Relaxed structures from a DFT study of the reaction SnH3* → SnH* + H2(g) (elimination from an adsorbed fragment; the group's H leaves with one of its own H atoms) at two bonded surface atoms (Si-SnH3 and Si-H) on otherwise H-covered Si(110)

They can include metastable forms and reference structures, such as a clean host or a free molecule. Learned potentials proposed many of the starting structures, and made any amorphous part.

A slab (H26Si60Sn), relaxed in r2SCAN+rVV10 with the first 24 atoms held:
87
Lattice="11.5311 0 0 0 10.8716 0 0 0 25" pbc="T T F"
H 0 0.499 6
H 3.844 0.499 6
H 7.687 0.499 6
H 1.922 3.578 6
H 5.766 3.578 6
H 9.609 3.578 6
H 0 5.934 6
H 3.844 5.934 6
H 7.687 5.934 6
H 1.922 9.014 6
H 5.766 9.014 6
H 9.609 9.014 6
Si 0 1.359 7.217
Si 3.844 1.359 7.217
Si 7.687 1.359 7.217
Si 1.922 2.718 7.217
Si 5.766 2.718 7.217
Si 9.609 2.718 7.217
Si 0 6.795 7.217
Si 3.844 6.795 7.217
Si 7.687 6.795 7.217
Si 1.922 8.154 7.217
Si 5.766 8.154 7.217
Si 9.609 8.154 7.217
Si 0 -0.001 9.129
Si 3.845 0.001 9.13
Si 7.685 0.001 9.13
Si 1.923 4.077 9.129
Si 5.765 4.075 9.138
Si 9.607 4.077 9.129
Si 0 5.432 9.128
Si 3.844 5.434 9.128
Si 7.686 5.434 9.128
Si 1.922 9.515 9.128
Si 5.765 9.513 9.131
Si 9.608 9.515 9.129
Si -0.001 1.366 11.042
Si 1.924 2.718 11.047
Si 9.606 2.718 11.047
Si -0.001 6.791 11.045
Si 3.843 6.794 11.044
Si 7.687 6.794 11.044
Si 1.919 8.151 11.043
Si 5.765 8.15 11.049
Si 9.611 8.151 11.043
Si 3.847 1.36 11.05
Si 7.683 1.36 11.05
Si 5.765 2.724 11.07
Si -0.001 0.011 12.959
Si 1.921 4.075 12.969
Si 5.765 4.092 13
Si 9.609 4.075 12.969
Si -0.001 5.435 12.968
Si 3.837 5.441 12.967
Si 7.692 5.441 12.967
Si 1.914 9.518 12.954
Si 5.765 9.498 12.976
Si 9.615 9.518 12.954
Si 3.844 10.86 12.96
Si 7.686 10.86 12.96
Si -0.001 1.369 14.878
Si 3.849 1.357 14.864
Si 7.68 1.357 14.864
Si 1.928 2.704 14.877
Si 5.765 2.71 14.907
Si 9.601 2.705 14.877
Si -0.001 6.81 14.874
Si 3.82 6.814 14.871
Si 7.708 6.814 14.871
Si 5.765 8.129 14.896
Si 1.91 8.164 14.866
Si 9.619 8.164 14.867
H -0.001 0.487 16.085
H 3.853 0.493 16.084
H 7.677 0.493 16.084
H 1.937 3.579 16.09
H 9.592 3.579 16.091
H 0 5.943 16.092
H 3.756 5.935 16.076
H 7.772 5.933 16.075
H 1.911 9.037 16.08
H 5.765 9.009 16.104
H 9.617 9.037 16.081
Sn 5.768 3.704 17.301
H 5.76 5.401 17.474
H 4.385 3.082 18.103
H 7.161 3.097 18.095

A slab (H24Si60Sn), relaxed in r2SCAN+rVV10 with the first 24 atoms held:
85
Lattice="11.5311 0 0 0 10.8716 0 0 0 25" pbc="T T F"
H 0 0.499 6
H 3.844 0.499 6
H 7.687 0.499 6
H 1.922 3.578 6
H 5.766 3.578 6
H 9.609 3.578 6
H 0 5.934 6
H 3.844 5.934 6
H 7.687 5.934 6
H 1.922 9.014 6
H 5.766 9.014 6
H 9.609 9.014 6
Si 0 1.359 7.217
Si 3.844 1.359 7.217
Si 7.687 1.359 7.217
Si 1.922 2.718 7.217
Si 5.766 2.718 7.217
Si 9.609 2.718 7.217
Si 0 6.795 7.217
Si 3.844 6.795 7.217
Si 7.687 6.795 7.217
Si 1.922 8.154 7.217
Si 5.766 8.154 7.217
Si 9.609 8.154 7.217
Si 3.844 0 9.131
Si 7.688 0.001 9.133
Si 1.921 4.08 9.128
Si 5.765 4.075 9.131
Si 9.61 4.074 9.132
Si 3.845 5.434 9.125
Si 7.687 5.433 9.128
Si 11.528 5.437 9.131
Si 1.922 9.514 9.131
Si 5.766 9.515 9.13
Si 9.608 9.515 9.128
Si 0 10.87 9.128
Si 0.009 1.353 11.048
Si 1.926 2.714 11.038
Si 3.844 6.803 11.035
Si 7.685 6.797 11.041
Si 11.523 6.802 11.047
Si 3.845 1.351 11.055
Si 7.686 1.358 11.056
Si 5.767 2.715 11.05
Si 9.613 2.71 11.052
Si 1.918 8.152 11.05
Si 5.768 8.161 11.053
Si 9.6 8.164 11.051
Si 3.851 5.408 12.924
Si 3.837 0.001 12.987
Si 7.671 0.036 13.004
Si 1.913 4.07 12.956
Si 5.772 4.065 12.974
Si 9.61 4.076 12.966
Si -0.001 5.436 12.959
Si 7.689 5.434 12.955
Si 1.933 9.492 12.984
Si 5.765 9.522 12.977
Si 9.6 9.542 12.963
Si 0.007 10.863 12.969
Si 3.891 6.779 14.819
Si 3.844 1.399 14.877
Si 7.625 1.444 14.907
Si 11.51 1.364 14.869
Si 1.896 2.707 14.866
Si 9.594 2.72 14.883
Si 0.003 6.79 14.879
Si 7.74 6.814 14.853
Si 1.943 8.103 14.903
Si 5.803 8.135 14.88
Si 9.641 8.173 14.861
Si 5.705 2.819 14.965
H 3.954 5.83 16.044
H 3.842 0.533 16.097
H 11.521 0.494 16.086
H 7.642 0.561 16.115
H 1.849 3.603 16.059
H 9.635 3.607 16.088
H 11.498 5.919 16.093
H 7.787 5.954 16.071
H 1.978 8.966 16.123
H 5.758 8.981 16.111
H 9.627 9.028 16.087
Sn 5.364 4.463 17.088
H 3.841 3.61 17.426
